Relaxed surfaces of HfNBr (R-3m)

Miller indices refer to the conventional cell with roughly a = 3.6 Å, c = 29.1 Å. A slab's termination, or an adsorbate's site, needn't be the most stable one. Unless it was free, the lattice is the bulk crystal's, which may come from another functional.

A (0001) slab (4 Br, 4 Hf and 4 N atoms), relaxed in r2SCAN+rVV10:
12
Lattice="3.603 0 0 -1.8015 3.1203 0 0 0 31.2983" pbc="T T F"
Br 0 0 7.49
Hf 0 2.08 9.465
N 1.802 1.04 9.897
N 0 2.08 11.617
Hf 1.802 1.04 12.048
Br 0 0 14.022
Br 0 2.08 17.276
Hf 1.802 1.04 19.25
N 0 0 19.681
N 1.802 1.04 21.401
Hf 0 0 21.833
Br 0 2.08 23.809

A (0001) slab (6 Br, 6 Hf and 6 N atoms), relaxed in r2SCAN+rVV10 with the first 6 atoms held:
18
Lattice="3.603 0 0 -1.8015 3.1203 0 0 0 41.0735" pbc="T T F"
Br 0 2.08 17.275
Hf 1.802 1.04 19.247
N 0 0 19.676
N 1.802 1.04 21.397
Hf 0 0 21.827
Br 0 2.08 23.798
Br 0 0 7.49
Hf 0 2.08 9.465
N 1.802 1.04 9.897
N 0 2.08 11.617
Hf 1.802 1.04 12.048
Br 0 0 14.022
Br 1.802 1.04 27.051
Hf 0 0 29.025
N 0 2.08 29.456
N 0 0 31.177
Hf 0 2.08 31.608
Br 1.802 1.04 33.584
